Relaxed structures from a DFT study of Ir(CO)2 adsorbed on Ir(211)

They can include metastable forms and reference structures, such as a clean host or a free molecule. Learned potentials proposed many of the starting structures, and made any amorphous part.

A slab (C2Ir73O2), relaxed in rev-vdW-DF2 with the first 36 atoms held:
77
Lattice="10.5678 0 0 -2.1136 10.3543 0 0 0 25" pbc="T T F"
Ir 9.511 0.863 6
Ir 7.397 2.589 6
Ir 5.284 4.314 6
Ir 3.17 6.04 6
Ir 1.057 7.766 6
Ir -1.057 9.492 6
Ir 3.523 0 6.788
Ir 1.409 1.726 6.788
Ir -0.705 3.451 6.788
Ir 7.75 5.177 6.788
Ir 5.636 6.903 6.788
Ir 3.523 8.629 6.788
Ir 5.988 0.863 7.575
Ir 3.875 2.589 7.575
Ir 1.761 4.314 7.575
Ir -0.352 6.04 7.575
Ir 8.102 7.766 7.575
Ir 5.988 9.492 7.575
Ir 0 0 8.363
Ir 8.454 1.726 8.363
Ir 6.341 3.451 8.363
Ir 4.227 5.177 8.363
Ir 2.114 6.903 8.363
Ir 0 8.629 8.363
Ir 2.466 0.863 9.151
Ir 0.352 2.589 9.151
Ir 8.806 4.314 9.151
Ir 6.693 6.04 9.151
Ir 4.579 7.766 9.151
Ir 2.466 9.492 9.151
Ir 7.045 0 9.938
Ir 4.932 1.726 9.938
Ir 2.818 3.451 9.938
Ir 0.705 5.177 9.938
Ir -1.409 6.903 9.938
Ir 7.045 8.629 9.938
Ir 9.504 0.837 10.705
Ir 7.382 2.57 10.716
Ir 5.257 4.305 10.694
Ir 3.153 6.024 10.713
Ir 1.047 7.753 10.714
Ir -1.066 9.469 10.718
Ir 1.393 1.7 11.457
Ir 9.84 3.429 11.464
Ir 7.728 5.14 11.479
Ir 5.614 6.882 11.463
Ir 3.5 8.606 11.459
Ir 1.392 10.331 11.459
Ir 5.984 0.869 12.254
Ir 3.887 2.593 12.26
Ir 1.767 4.325 12.261
Ir -0.355 6.044 12.256
Ir 8.114 7.766 12.258
Ir 5.984 9.502 12.265
Ir 8.489 1.707 13.088
Ir 6.331 3.468 13.099
Ir 4.232 5.171 13.124
Ir 2.118 6.902 13.145
Ir -2.105 10.346 13.133
Ir 0.009 8.629 13.154
Ir 2.459 0.85 13.777
Ir 0.359 2.57 13.775
Ir 6.675 6.047 13.792
Ir 4.571 7.764 13.782
Ir 2.467 9.476 13.787
Ir 8.789 4.286 13.861
Ir 2.743 3.394 14.503
Ir 0.649 5.097 14.5
Ir 9.094 6.834 14.505
Ir 6.993 8.56 14.501
Ir 4.919 10.302 14.528
Ir 4.847 1.671 14.596
Ir 7.346 2.53 15.374
C 5.558 2.417 16.351
C 8.475 2.238 16.826
O 5.13 2.674 17.419
O 9.189 2.052 17.716

A slab (C2Ir73O2), relaxed in rev-vdW-DF2 with the first 36 atoms held:
77
Lattice="10.5678 0 0 -2.1136 10.3543 0 0 0 25" pbc="T T F"
Ir 9.511 0.863 6
Ir 7.397 2.589 6
Ir 5.284 4.314 6
Ir 3.17 6.04 6
Ir 1.057 7.766 6
Ir -1.057 9.492 6
Ir 3.523 0 6.788
Ir 1.409 1.726 6.788
Ir -0.705 3.451 6.788
Ir 7.75 5.177 6.788
Ir 5.636 6.903 6.788
Ir 3.523 8.629 6.788
Ir 5.988 0.863 7.575
Ir 3.875 2.589 7.575
Ir 1.761 4.314 7.575
Ir -0.352 6.04 7.575
Ir 8.102 7.766 7.575
Ir 5.988 9.492 7.575
Ir 0 0 8.363
Ir 8.454 1.726 8.363
Ir 6.341 3.451 8.363
Ir 4.227 5.177 8.363
Ir 2.114 6.903 8.363
Ir 0 8.629 8.363
Ir 2.466 0.863 9.151
Ir 0.352 2.589 9.151
Ir 8.806 4.314 9.151
Ir 6.693 6.04 9.151
Ir 4.579 7.766 9.151
Ir 2.466 9.492 9.151
Ir 7.045 0 9.938
Ir 4.932 1.726 9.938
Ir 2.818 3.451 9.938
Ir 0.705 5.177 9.938
Ir -1.409 6.903 9.938
Ir 7.045 8.629 9.938
Ir 9.507 0.836 10.697
Ir 7.383 2.57 10.726
Ir 5.258 4.305 10.697
Ir 3.152 6.024 10.717
Ir 1.047 7.754 10.711
Ir -1.069 9.47 10.717
Ir 1.392 1.7 11.456
Ir 9.832 3.422 11.472
Ir 7.728 5.141 11.472
Ir 5.615 6.881 11.456
Ir 3.501 8.603 11.458
Ir 1.388 10.328 11.458
Ir 5.986 0.86 12.244
Ir 3.89 2.589 12.263
Ir 1.763 4.323 12.256
Ir -0.349 6.044 12.254
Ir 8.111 7.77 12.256
Ir 5.986 9.506 12.263
Ir 10.562 0.001 13.13
Ir 8.475 1.72 13.142
Ir 6.331 3.47 13.142
Ir 4.229 5.172 13.13
Ir 2.114 6.904 13.149
Ir 0.001 8.629 13.149
Ir 2.453 0.851 13.779
Ir 0.37 2.568 13.784
Ir 8.797 4.302 13.845
Ir 6.669 6.053 13.784
Ir 4.57 7.751 13.779
Ir 2.46 9.484 13.783
Ir 4.873 1.659 14.52
Ir 2.762 3.385 14.501
Ir 0.654 5.102 14.502
Ir 9.096 6.838 14.502
Ir 6.992 8.56 14.501
Ir 4.878 10.284 14.52
Ir 7.355 2.537 15.404
C 8.553 1.81 16.66
C 6.405 3.567 16.66
O 9.293 1.373 17.43
O 5.83 4.206 17.429

A slab (C2Ir73O2), relaxed in rev-vdW-DF2 with the first 36 atoms held:
77
Lattice="10.5678 0 0 -2.1136 10.3543 0 0 0 25" pbc="T T F"
Ir 9.511 0.863 6
Ir 7.397 2.589 6
Ir 5.284 4.314 6
Ir 3.17 6.04 6
Ir 1.057 7.766 6
Ir -1.057 9.492 6
Ir 3.523 0 6.788
Ir 1.409 1.726 6.788
Ir -0.705 3.451 6.788
Ir 7.75 5.177 6.788
Ir 5.636 6.903 6.788
Ir 3.523 8.629 6.788
Ir 5.988 0.863 7.575
Ir 3.875 2.589 7.575
Ir 1.761 4.314 7.575
Ir -0.352 6.04 7.575
Ir 8.102 7.766 7.575
Ir 5.988 9.492 7.575
Ir 0 0 8.363
Ir 8.454 1.726 8.363
Ir 6.341 3.451 8.363
Ir 4.227 5.177 8.363
Ir 2.114 6.903 8.363
Ir 0 8.629 8.363
Ir 2.466 0.863 9.151
Ir 0.352 2.589 9.151
Ir 8.806 4.314 9.151
Ir 6.693 6.04 9.151
Ir 4.579 7.766 9.151
Ir 2.466 9.492 9.151
Ir 7.045 0 9.938
Ir 4.932 1.726 9.938
Ir 2.818 3.451 9.938
Ir 0.705 5.177 9.938
Ir -1.409 6.903 9.938
Ir 7.045 8.629 9.938
Ir 9.502 0.84 10.718
Ir 7.391 2.563 10.705
Ir 5.268 4.295 10.716
Ir 3.144 6.031 10.695
Ir 1.04 7.75 10.713
Ir -1.067 9.479 10.714
Ir 1.392 1.702 11.459
Ir 9.848 3.426 11.457
Ir 7.726 5.155 11.464
Ir 5.615 6.866 11.479
Ir 3.501 8.608 11.463
Ir 1.387 10.332 11.459
Ir 5.984 0.874 12.265
Ir 3.871 2.595 12.254
Ir 1.774 4.319 12.26
Ir -0.346 6.051 12.261
Ir 8.099 7.77 12.256
Ir 6.001 9.492 12.258
Ir 8.463 1.718 13.133
Ir 6.376 3.433 13.087
Ir 4.218 5.194 13.1
Ir 2.119 6.897 13.124
Ir 0.005 8.629 13.145
Ir 0.01 0.001 13.154
Ir 2.467 0.847 13.788
Ir 0.346 2.576 13.777
Ir 8.814 4.296 13.775
Ir 4.561 7.773 13.792
Ir 2.458 9.49 13.782
Ir 6.676 6.012 13.861
Ir 4.92 1.673 14.528
Ir 0.63 5.12 14.503
Ir 9.104 6.823 14.5
Ir 6.981 8.56 14.505
Ir 4.88 10.287 14.501
Ir 2.734 3.398 14.597
Ir 5.235 4.255 15.374
C 3.445 4.15 16.348
C 6.367 3.962 16.823
O 3.017 4.414 17.414
O 7.085 3.777 17.709

A slab (C2Ir73O2), relaxed in rev-vdW-DF2 with the first 36 atoms held:
77
Lattice="10.5678 0 0 -2.1136 10.3543 0 0 0 25" pbc="T T F"
Ir 9.511 0.863 6
Ir 7.397 2.589 6
Ir 5.284 4.314 6
Ir 3.17 6.04 6
Ir 1.057 7.766 6
Ir -1.057 9.492 6
Ir 3.523 0 6.788
Ir 1.409 1.726 6.788
Ir -0.705 3.451 6.788
Ir 7.75 5.177 6.788
Ir 5.636 6.903 6.788
Ir 3.523 8.629 6.788
Ir 5.988 0.863 7.575
Ir 3.875 2.589 7.575
Ir 1.761 4.314 7.575
Ir -0.352 6.04 7.575
Ir 8.102 7.766 7.575
Ir 5.988 9.492 7.575
Ir 0 0 8.363
Ir 8.454 1.726 8.363
Ir 6.341 3.451 8.363
Ir 4.227 5.177 8.363
Ir 2.114 6.903 8.363
Ir 0 8.629 8.363
Ir 2.466 0.863 9.151
Ir 0.352 2.589 9.151
Ir 8.806 4.314 9.151
Ir 6.693 6.04 9.151
Ir 4.579 7.766 9.151
Ir 2.466 9.492 9.151
Ir 7.045 0 9.938
Ir 4.932 1.726 9.938
Ir 2.818 3.451 9.938
Ir 0.705 5.177 9.938
Ir -1.409 6.903 9.938
Ir 7.045 8.629 9.938
Ir 9.502 0.851 10.711
Ir 7.385 2.567 10.717
Ir 5.28 4.287 10.697
Ir 3.156 6.022 10.726
Ir 1.031 7.757 10.697
Ir -1.075 9.475 10.717
Ir 1.388 1.701 11.459
Ir 9.843 3.426 11.458
Ir 7.733 5.152 11.456
Ir 5.605 6.875 11.472
Ir 3.501 8.593 11.472
Ir 1.387 10.333 11.456
Ir 1.759 4.312 12.244
Ir 5.997 0.867 12.256
Ir 3.873 2.604 12.263
Ir -0.337 6.041 12.263
Ir 8.104 7.775 12.256
Ir 5.992 9.496 12.255
Ir 0 0.002 13.149
Ir 8.456 1.727 13.149
Ir 6.335 3.452 13.13
Ir 4.248 5.172 13.141
Ir 2.104 6.923 13.141
Ir 0.002 8.624 13.13
Ir 2.457 0.848 13.78
Ir 0.347 2.582 13.783
Ir 8.794 4.303 13.78
Ir 6.711 6.02 13.784
Ir 4.57 7.755 13.845
Ir 2.442 9.505 13.784
Ir 4.879 1.657 14.501
Ir 2.765 3.382 14.521
Ir 0.647 5.112 14.521
Ir 9.102 6.837 14.501
Ir 6.995 8.554 14.502
Ir 4.869 10.291 14.502
Ir 3.129 5.99 15.402
C 4.327 5.26 16.656
C 2.178 7.022 16.656
O 5.07 4.819 17.421
O 1.6 7.664 17.42

A slab (C2Ir73O2), relaxed in rev-vdW-DF2 with the first 36 atoms held:
77
Lattice="10.5678 0 0 -2.1136 10.3543 0 0 0 25" pbc="T T F"
Ir 9.511 0.863 6
Ir 7.397 2.589 6
Ir 5.284 4.314 6
Ir 3.17 6.04 6
Ir 1.057 7.766 6
Ir -1.057 9.492 6
Ir 3.523 0 6.788
Ir 1.409 1.726 6.788
Ir -0.705 3.451 6.788
Ir 7.75 5.177 6.788
Ir 5.636 6.903 6.788
Ir 3.523 8.629 6.788
Ir 5.988 0.863 7.575
Ir 3.875 2.589 7.575
Ir 1.761 4.314 7.575
Ir -0.352 6.04 7.575
Ir 8.102 7.766 7.575
Ir 5.988 9.492 7.575
Ir 0 0 8.363
Ir 8.454 1.726 8.363
Ir 6.341 3.451 8.363
Ir 4.227 5.177 8.363
Ir 2.114 6.903 8.363
Ir 0 8.629 8.363
Ir 2.466 0.863 9.151
Ir 0.352 2.589 9.151
Ir 8.806 4.314 9.151
Ir 6.693 6.04 9.151
Ir 4.579 7.766 9.151
Ir 2.466 9.492 9.151
Ir 7.045 0 9.938
Ir 4.932 1.726 9.938
Ir 2.818 3.451 9.938
Ir 0.705 5.177 9.938
Ir -1.409 6.903 9.938
Ir 7.045 8.629 9.938
Ir 9.497 0.845 10.719
Ir 7.379 2.575 10.714
Ir 5.27 4.295 10.721
Ir 3.16 6.019 10.713
Ir 1.05 7.742 10.695
Ir -1.068 9.473 10.724
Ir 1.395 1.694 11.474
Ir 9.842 3.434 11.456
Ir 7.726 5.152 11.457
Ir 5.615 6.874 11.455
Ir 3.507 8.602 11.455
Ir 1.379 10.33 11.475
Ir 8.097 7.759 12.243
Ir 5.983 0.872 12.25
Ir 3.856 2.567 12.273
Ir 1.77 4.319 12.253
Ir -0.358 6.059 12.262
Ir 6.001 9.491 12.258
Ir 10.534 0.036 13.101
Ir 8.451 1.729 13.133
Ir 2.112 6.905 13.124
Ir 0.031 8.61 13.12
Ir 6.341 3.458 13.156
Ir 4.228 5.18 13.151
Ir 0.333 2.612 13.78
Ir 8.796 4.301 13.778
Ir 6.686 6.029 13.778
Ir 4.567 7.755 13.774
Ir 2.486 9.473 13.778
Ir 2.459 0.847 14.021
Ir 4.945 1.665 14.503
Ir 2.753 3.451 14.504
Ir 0.646 5.121 14.502
Ir 9.127 6.85 14.531
Ir 6.968 8.57 14.527
Ir 4.883 10.286 14.499
Ir -1.171 9.351 15.364
C 2.224 0.494 16.006
O 2.614 0.909 17.038
C 8.567 9.23 17.038
O 8.076 9.156 18.081
